Relaxed structures: amorphous Sn53Ga29Zr18 oxide

A learned potential made each cell by melting and quenching, and DFT then relaxed it at 0 K.

A cell of the glass, with its volume free (Ga10O63Sn18Zr6), relaxed in r2SCAN+rVV10:
97
Lattice="10.5621 0 0 0 10.5621 0 0 0 10.5621" pbc="T T T"
O 9.682 3.854 0.031
O 0.948 5.655 0.235
O 8.231 9.303 0.164
Zr 4.544 10.218 0.207
Sn 0.245 1.946 0.279
Sn 1.798 7.539 0.378
Sn 6.112 3.969 0.523
O 5.547 8.486 0.639
O 0.215 8.75 0.586
Sn 7.739 0.756 0.74
Zr 2.515 4.354 0.965
O 1.506 0.568 1.374
Sn 9.67 5.512 1.381
O 7.112 2.548 1.511
Sn 7.443 8.336 1.732
O 9.611 1.056 1.821
O 0.854 3.329 1.867
O 4.152 0.089 2.126
O 2.725 8.029 2.11
Ga 0.08 9.954 2.064
O 7.895 6.412 2.163
O 6.829 10.273 2.259
O 3.444 2.782 2.412
O 5.85 4.419 2.603
O 3.171 5.363 2.604
O 0.307 6.512 2.626
O 9.038 4.161 2.74
Ga 2.65 1.146 2.753
O 9.151 8.889 2.81
Ga 7.378 3.409 3.216
O 6.153 7.999 3.273
Sn 10.249 2.709 3.416
Zr 5.304 9.94 3.665
Sn 4.134 4.026 3.789
Zr 3.042 7.065 3.758
O 0.862 9.537 3.801
O 1.248 1.687 4.019
O 8.412 2.055 4.035
Sn 10.271 7.77 4.059
Sn 6.754 6.357 4.227
O 3.328 0.407 4.511
O 5.89 1.049 4.657
O 4.778 5.85 4.669
O 4.158 8.485 4.748
O 7.311 4.48 4.835
O 8.757 6.627 4.923
O 1.446 7.091 4.963
O 10.377 3.856 5.176
O 2.611 4.583 5.199
O 7.62 9.773 5.237
Ga 7.696 1.012 5.329
Sn 1.381 0.166 5.412
O 4.759 3.226 5.497
Ga 8.937 4.897 5.698
O 10.178 0.788 6.073
Zr 4.401 1.27 6.121
O 6.576 7.398 6.078
O 10.201 8.393 6.065
Sn 1.374 3.668 6.513
Ga 4.085 4.981 6.501
O 2.339 1.761 6.636
Sn 8.282 8.58 6.623
Sn 4.787 8.157 6.705
O 3.317 6.804 6.942
O 2.08 9.463 6.938
O 5.024 10.074 6.893
O 7.757 1.948 6.966
Sn 1.314 7.473 6.957
O 5.77 4.867 7.354
O 0.608 5.598 7.355
O 8.507 4.899 7.514
Ga 6.577 3.169 7.723
O 2.938 4.131 7.802
Zr 9.555 1.163 7.949
O 5.043 2.157 7.89
O 0.024 3.103 7.946
O 8.979 9.795 8.134
O 8.273 7.457 8.235
O 5.475 7.455 8.511
Sn 6.977 5.972 8.564
O 0.771 8.088 8.833
Ga 1.938 9.913 8.835
Sn 3.392 2.551 8.942
Sn 10.071 4.875 8.928
O 0.619 0.591 9.165
O 3.329 0.615 9.345
O 7.123 3.846 9.355
Ga 9.463 8.418 9.56
O 8.942 1.514 9.898
O 3.104 8.775 9.887
O 1.807 2.986 10.081
O 9.158 6.395 10.123
O 6.041 0.754 10.245
Ga 4.774 7.144 10.208
O 4.261 3.552 10.508
O 6.2 5.909 10.49
O 3.3 6.157 10.557

A cell of the glass, with its volume free (Ga10O65Sn19Zr6), relaxed in r2SCAN+rVV10:
100
Lattice="10.844 0 0 0 10.844 0 0 0 10.844" pbc="T T T"
Sn 3.742 0.155 0.029
Zr 10.607 10.414 0.025
O 5.015 4.258 0.072
O 6.291 8.173 0.137
O 2.485 3.569 0.539
O 3.607 9.073 0.576
O 1.735 0.188 0.784
O 9.576 0.987 0.844
O 10.562 3.824 0.856
Sn 1.811 8.024 0.908
O 5.68 10.74 0.85
Ga 9.095 2.667 1.253
O 4.541 6.692 1.348
Ga 4.21 3.399 1.477
O 8.861 7.042 1.491
O 3.766 1.536 1.711
O 10.779 9.131 1.699
Sn 5.254 8.691 1.829
O 1.569 6.175 1.86
Sn 1.267 4.212 2.072
O 5.893 2.797 2.256
Ga 5.575 0.912 2.395
Sn 2.152 0.815 2.714
Sn 9.08 8.633 2.663
O 3.298 4.336 2.846
O 2.555 8.289 2.756
O 7.041 8.653 2.859
O 0.851 2.329 3.027
O 8.726 2.94 3.024
Sn 3.398 6.359 3.018
O 4.43 10.231 3.037
O 6.613 5.431 3.724
O 4.892 7.576 3.655
O 9.087 10.334 3.845
Zr 6.847 3.55 3.916
O 0.348 4.697 3.921
O 1.343 10.34 3.92
O 6.391 0.879 4.108
O 3.328 1.321 4.33
O 8.887 7.457 4.269
Sn 10.178 3.045 4.493
Zr 6.725 7.287 4.545
Ga 2.04 8.511 4.525
O 2.376 6.621 4.745
Sn 4.742 10.509 4.99
Sn 10.649 10.444 5.204
Ga 7.662 10.736 5.231
O 0.355 8.523 5.311
O 8.456 3.725 5.381
Ga 1.387 5.203 5.494
O 6.329 9.344 5.506
O 9.724 1.369 5.607
O 3.003 4.21 5.553
O 5.771 3.332 5.662
O 3.441 9.079 5.677
Sn 2.618 2.083 5.99
O 0.751 3.099 6.104
Sn 9.724 7.344 6.113
O 5.134 6.475 6.217
O 7.788 6.772 6.316
O 8.973 9.764 6.338
O 1.242 0.543 6.561
O 4.315 0.742 6.608
O 0.073 5.839 6.629
O 7.158 1.092 6.681
Sn 4.577 4.531 6.793
Ga 3.893 7.742 6.909
Sn 7.508 3.032 7.018
O 2.28 7.225 7.439
Sn 10.73 1.712 7.556
O 3.466 2.865 7.593
O 6.532 4.715 7.68
Ga 6.636 6.584 7.769
O 10.187 8.118 7.92
O 9.284 3.076 8.06
Sn 5.451 0.916 8.24
Sn 8.776 9.603 8.353
O 4.993 7.57 8.52
O 7.507 8.014 8.613
O 3.922 5.003 8.689
O 10.121 0.202 8.78
O 6.471 2.529 8.779
Zr 0.94 6.95 8.773
O 6.976 10.489 8.822
O 1.149 4.89 9.127
O 4.45 10.187 9.102
O 0.853 2.413 9.173
Sn 2.654 3.431 9.382
Ga 5.932 9.046 9.406
O 9.698 6.023 9.608
Zr 10.19 4.104 9.684
O 3.961 1.785 9.754
O 6.643 5.875 9.872
Ga 6.588 3.962 9.993
O 0.86 8.648 10.102
Sn 4.531 6.246 10.223
O 2.586 6.819 10.245
O 9.012 9.144 10.373
Zr 8.242 7.183 10.537
O 8.247 3.597 10.713

A cell of the glass, with its volume free (Ga10O65Sn18Zr7), relaxed in r2SCAN+rVV10:
100
Lattice="10.7564 0 0 0 10.7564 0 0 0 10.7564" pbc="T T T"
O 8.774 4.146 0.037
Zr 8.48 2.125 0.352
Sn 2.247 3.255 0.58
O 9.626 6.493 0.742
O 5.462 9.407 0.659
Sn 0.703 10.501 0.657
Ga 5.558 3.351 0.766
Sn 4.008 0.205 0.889
Zr 7.567 5.897 0.971
O 2.324 1.331 1.105
O 10.422 1.591 1.058
O 9.564 9.763 1.05
O 3.942 4.256 1.16
O 2.475 9.552 1.195
O 5.688 6.652 1.741
O 7.757 1.03 1.784
O 4.991 1.799 1.794
O 6.98 3.831 1.837
O 1.935 6.165 1.831
Zr 0.158 5.356 1.951
Sn 3.836 6.012 2.205
O 7.798 8.255 2.234
O 1.423 3.573 2.406
Zr 5.741 8.605 2.486
Sn 8.565 10.264 2.747
O 9.679 3.598 2.837
O 8.13 5.739 2.932
O 4.305 10.376 2.872
O 0.74 10.723 2.909
Sn 0.237 2.019 2.994
O 3.865 7.902 3.062
Sn 2.506 9.453 3.244
O 10.495 6.652 3.448
Sn 7.854 3.87 3.629
O 6.663 10.174 3.643
Sn 5.217 1.271 3.756
O 4.282 5.352 4.033
Sn 8.614 7.372 3.953
O 9.403 0.923 4.121
O 9.425 9.169 4.203
O 6.935 2.192 4.335
O 1.3 8.503 4.438
O 6.559 7.634 4.509
O 3.783 2.524 4.588
O 0.827 2.028 4.943
O 2.403 10.632 4.917
O 1.23 4.926 5.021
Ga 3.139 4.318 5.09
O 6.862 4.796 5.099
Sn 0.587 6.885 5.316
Zr 0.33 10.357 5.292
Ga 5.513 6.186 5.422
O 5.066 0.305 5.499
O 9.129 3.495 5.636
Sn 6.028 9.361 5.59
Sn 8.245 1.535 5.717
O 9.328 6.479 5.707
Ga 2.843 1.428 5.886
Ga 0.384 3.501 6.004
O 4.625 8.017 6.114
O 7.741 10.066 6.232
Ga 8.189 5.173 6.413
O 4.048 5.446 6.53
O 2.379 3.323 6.603
O 10.727 8.865 6.557
O 9.733 0.714 6.849
O 6.741 6.395 6.948
O 1.678 6.919 6.963
O 1.421 0.647 7.082
O 7.212 1.593 7.429
O 3.862 1.248 7.479
Sn 3.548 7.31 7.697
O 0.051 3.302 7.934
Sn 8.326 10.533 8.14
O 5.321 3.718 8.167
Sn 3.335 4.163 8.152
O 8.219 4.684 8.217
Ga 0.093 1.423 8.29
Zr 0.515 8.174 8.392
O 2.569 8.964 8.36
Ga 2.692 0.088 8.494
Zr 5.537 1.573 8.575
Sn 6.315 5.487 8.643
O 10.396 6.434 8.658
O 5.23 7.343 8.922
O 9.321 9.031 8.888
O 6.495 10.209 8.856
O 3.026 5.867 9.04
Sn 10.014 4.664 9.299
O 9.182 1.22 9.39
O 1.124 0.486 9.552
O 3.107 2.851 9.601
O 4.162 0.299 9.706
Ga 6.143 8.666 9.84
O 6.434 2.196 10.298
O 7.559 7.536 10.335
O 0.534 8.619 10.398
O 6.158 4.992 10.506
O 0.692 4.37 10.707
Ga 9.408 8.222 10.692

A cell of the glass, with its volume free (Ga10O65Sn19Zr6), relaxed in r2SCAN+rVV10:
100
Lattice="10.7054 0 0 0 10.7054 0 0 0 10.7054" pbc="T T T"
O 2.878 9.344 0.135
O 3.18 5.189 0.289
Sn 5.183 5.381 0.712
Sn 1.941 0.413 0.873
O 9.224 3.209 0.861
Sn 1.354 5.75 0.892
O 0.04 10.17 0.865
O 8.132 10.656 0.861
O 3.363 2.013 0.996
O 6.606 2.348 1.153
O 5.68 8.804 1.398
Sn 8.774 5.144 1.461
O 6.984 6.008 1.64
Ga 4.906 2.054 2.011
O 10.359 6.219 1.97
O 1.922 7.39 2.127
O 4.851 3.939 2.174
Sn 3.685 8.474 2.215
O 4.438 6.547 2.273
Ga 6.86 7.724 2.313
Ga 9.414 10.008 2.291
O 1.019 1.415 2.396
Sn 8.182 2.252 2.36
O 1.772 4.614 2.549
O 2.73 10.196 2.545
O 8.649 8.25 2.618
O 5.405 0.683 3.064
O 8.315 4.168 3.064
Ga 0.379 7.585 3.135
O 9.114 0.846 3.385
Ga 1.121 2.989 3.376
O 0.098 9.404 3.384
Sn 3.649 4.816 3.493
Ga 1.421 10.672 3.838
O 6.938 2.447 4.023
O 2.854 3.06 4.114
O 6.703 7.745 4.13
O 4.243 8.42 4.207
O 10.344 3.359 4.415
O 5.644 5.009 4.478
Ga 8.54 7.492 4.509
Ga 7.311 4.209 4.661
O 10.487 7.075 4.846
O 3.635 0.428 4.932
Zr 5.746 1.11 4.99
O 1.015 1.357 5.012
O 3.352 5.988 5.044
O 8.278 5.807 5.249
Zr 5.361 6.803 5.299
O 1.639 9.312 5.299
O 8.809 9.059 5.432
Zr 9.514 1.673 5.541
Ga 2.815 1.97 5.581
O 4.729 2.697 5.814
O 7.622 0.633 5.935
Sn 3.537 9.391 5.861
O 8.415 3.369 6.017
Zr 10.002 4.775 5.978
O 1.266 4.877 6.119
Sn 10.688 8.727 6.295
O 4 7.647 6.704
O 5.381 10.288 6.657
O 10.29 0.056 6.762
O 6.593 7.722 6.944
Zr 2.608 5.903 7.021
Sn 7.535 9.556 6.967
O 5.063 5.44 7.183
O 2.7 1.464 7.33
O 10.509 2.709 7.315
Ga 4.703 3.615 7.418
O 1.229 7.518 7.42
O 9.268 8.261 7.726
O 2.95 9.724 7.91
O 9.85 5.287 7.981
Sn 0.871 1.036 8.05
O 5.33 2.014 8.194
O 3.033 4.056 8.182
Sn 5.198 7.157 8.403
Sn 4.427 0.214 8.451
O 7.749 10.459 8.825
O 0.552 9.809 8.947
O 7.87 3.126 8.98
O 3.259 6.858 8.983
O 5.363 9.061 9.076
Sn 9.549 6.942 9.167
Sn 2.012 8.404 9.227
Zr 9.756 3.516 9.301
O 10.13 1.435 9.505
O 2.133 1.38 9.723
Sn 6.411 2.299 9.877
O 6.044 6.507 10.027
Sn 9.532 10.267 9.967
Sn 2.876 3.352 10.118
O 5.037 3.761 10.089
O 0.653 7.117 10.145
O 8.999 5.389 10.245
O 5.425 0.544 10.269
O 8.526 8.391 10.301
O 0.93 4.086 10.359
Sn 6.676 9.579 10.5

A cell of the glass, with its volume free (Ga10O63Sn18Zr6), relaxed in r2SCAN+rVV10:
97
Lattice="10.6158 0 0 0 10.6158 0 0 0 10.6158" pbc="T T T"
O 2.44 2.77 0.003
Sn 9.28 1.217 0.221
Ga 6.871 4.106 0.192
Sn 3.452 4.554 0.227
O 6.48 9.705 0.222
O 5.961 2.276 0.302
O 1.713 10.404 0.283
Ga 5.307 8.311 0.376
O 7.85 5.754 0.496
O 9.497 9.799 0.537
Ga 3.109 1.106 0.602
Sn 2.139 8.33 0.646
O 2.664 6.337 0.724
O 8.393 3.139 0.96
O 0 1.953 1.483
O 3.88 8.779 1.524
O 7.904 0.773 1.554
O 0.204 4.779 1.63
O 6.115 7.685 1.981
O 6.204 4.48 2.1
O 3.214 4.298 2.219
O 0.977 7.793 2.219
Zr 6.672 2.192 2.257
Zr 7.469 9.584 2.325
O 3.012 1.335 2.4
Ga 9.716 3.521 2.415
Sn 7.502 6.175 2.445
O 8.692 7.805 2.38
Sn 1.612 5.801 2.462
O 5.764 0.382 2.672
Ga 1.169 1.357 2.736
O 3.268 6.648 3.422
Zr 4.66 8.237 3.542
O 8.272 2.504 3.551
O 8.783 5.045 3.568
Zr 10.205 8.65 3.623
O 0.883 10.414 3.633
O 5.192 2.686 3.708
O 0.655 2.845 3.742
Sn 4.621 4.597 3.66
O 8.862 10.073 3.655
Ga 4.354 0.961 3.809
O 5.991 6.16 4.074
O 3.596 9.857 4.112
O 6.459 9.028 4.249
O 0.937 5.657 4.461
O 9.237 7.594 5.045
O 1.307 8.266 5.119
O 3.451 4.698 5.252
Sn 9.702 5.638 5.337
Sn 1.973 10.118 5.302
O 2.791 1.498 5.38
Sn 7.864 2.932 5.403
Sn 2.557 6.545 5.42
O 5.34 0.736 5.524
Sn 1.019 2.674 5.645
O 4.274 7.686 5.569
O 9.656 3.65 5.904
Ga 6.253 6.473 5.892
O 6.311 3.911 6.026
Sn 6.781 9.977 6.032
O 0.322 0.837 6.229
O 7.922 1.226 6.396
O 7.966 5.941 6.49
O 6.474 8.107 6.821
O 8.592 9.505 6.888
O 10.461 6.566 7.046
Ga 8.729 7.638 7.024
Zr 4.159 1.15 7.129
O 1.376 3.889 7.093
O 3.027 9.873 7.078
O 5.111 5.936 7.278
O 2.583 6.954 7.39
Sn 9.453 0.572 7.615
Zr 4.451 7.982 7.82
O 5.581 10.29 7.85
Sn 5.851 4.289 8.001
O 2.26 1.531 8.148
O 5.3 2.385 8.188
Sn 1.131 6.238 8.542
O 0.067 9.762 8.488
O 8.719 7.402 8.939
Sn 2.002 10.269 8.86
Sn 1.236 3.162 8.971
O 7.599 4.252 8.968
O 10.338 1.834 9.117
O 2.48 4.822 9.112
O 8.056 0.826 9.183
O 10.472 4.82 9.29
O 2.98 8.596 9.365
Ga 8.805 5.602 9.528
O 5.282 7.395 9.471
Sn 6.084 0.662 9.658
O 4.069 0.471 9.801
Ga 9.774 8.656 9.815
O 5.209 4.647 9.981
O 0.641 7.547 10.017

A cell of the glass, with its volume free (Ga10O63Sn18Zr6), relaxed in r2SCAN+rVV10:
97
Lattice="10.5212 0 0 0 10.5212 0 0 0 10.5212" pbc="T T T"
Sn 7.123 3.766 0.043
O 9.77 6.826 0.011
Zr 2.353 8.522 0.272
O 2.413 6.405 0.424
O 6.23 0.073 0.712
Sn 2.183 2.48 0.824
Ga 4.128 5.483 0.921
O 5.98 5.111 1.145
Sn 9.411 8.568 1.18
O 0.778 9.141 1.226
O 3.913 1.46 1.344
O 7.442 7.666 1.269
Sn 10.055 5.424 1.501
Ga 7.566 0.988 1.674
O 6.63 2.696 1.658
O 3.439 3.904 1.948
O 3.378 9.233 2.056
O 1.395 1.402 2.374
O 8.98 2.18 2.404
O 8.267 4.967 2.375
O 8.69 10.066 2.395
O 0.871 4.618 2.636
O 4.442 6.267 2.628
Sn 6.631 6.343 2.639
O 9.814 7.247 2.61
Sn 4.885 2.404 2.863
Ga 2.537 0.026 3.097
O 2.009 7.194 3.228
O 6.423 0.89 3.259
Ga 7.826 3.391 3.324
O 6.019 8.313 3.419
Sn 10.184 0.985 3.451
Sn 3.98 7.987 3.554
Zr 2.544 5.146 3.756
O 0.849 9.925 3.887
O 3.716 1.214 3.977
O 5.987 3.566 4.043
Sn 0.468 7.974 4.128
Sn 7.094 9.87 4.304
O 6.836 5.85 4.574
O 2.987 3.569 4.772
O 3.369 9.415 4.827
O 8.798 0.375 4.857
O 0.222 2.105 5.068
O 8.324 3.224 5.102
O 3.66 6.674 5.099
O 9.695 6.78 5.066
O 1.151 5.148 5.51
Ga 7.968 6.794 5.652
O 7.64 8.569 5.766
Sn 4.067 0.697 5.891
O 5.88 10.361 5.858
Sn 6.694 3.943 6.063
O 1.229 7.962 6.062
Sn 1.503 3.274 6.154
Zr 9.201 1.665 6.473
O 5.082 2.337 6.606
Ga 0.264 6.419 6.571
Zr 3.22 8.017 6.584
O 2.459 1.604 6.787
O 8.052 5.466 6.939
O 5.25 7.818 7.108
O 5.293 4.842 7.226
Ga 6.558 9.209 7.256
O 3.416 9.928 7.347
O 7.596 2.586 7.413
O 0.174 0.323 7.451
O 10.405 2.927 7.648
O 9.486 7.622 7.616
O 8.173 10.516 7.603
O 2.526 4.094 7.729
Sn 4.31 3.287 8.186
O 0.23 5.587 8.258
O 3.05 6.87 8.259
Sn 9.752 9.394 8.395
Zr 1.998 0.441 8.516
Sn 5.301 6.421 8.569
Ga 7.162 1.276 8.693
O 7.142 7.784 8.7
Sn 8.757 6.128 8.811
O 5.92 10.336 8.796
O 1.148 9.06 9.097
Sn 2.021 5.396 9.183
O 6.956 5.316 9.297
O 3.301 1.996 9.403
O 5.793 2.495 9.512
Ga 10.136 2.822 9.536
O 4.131 4.847 9.629
O 8.333 1.956 10.048
O 3.326 10.084 10.006
O 0.829 1.466 10.082
O 8.661 9.475 10.092
Ga 4.721 0.824 10.258
O 9.135 4.342 10.331
O 4.893 7.495 10.311
O 1.152 3.994 10.424
Zr 6.472 8.767 10.371
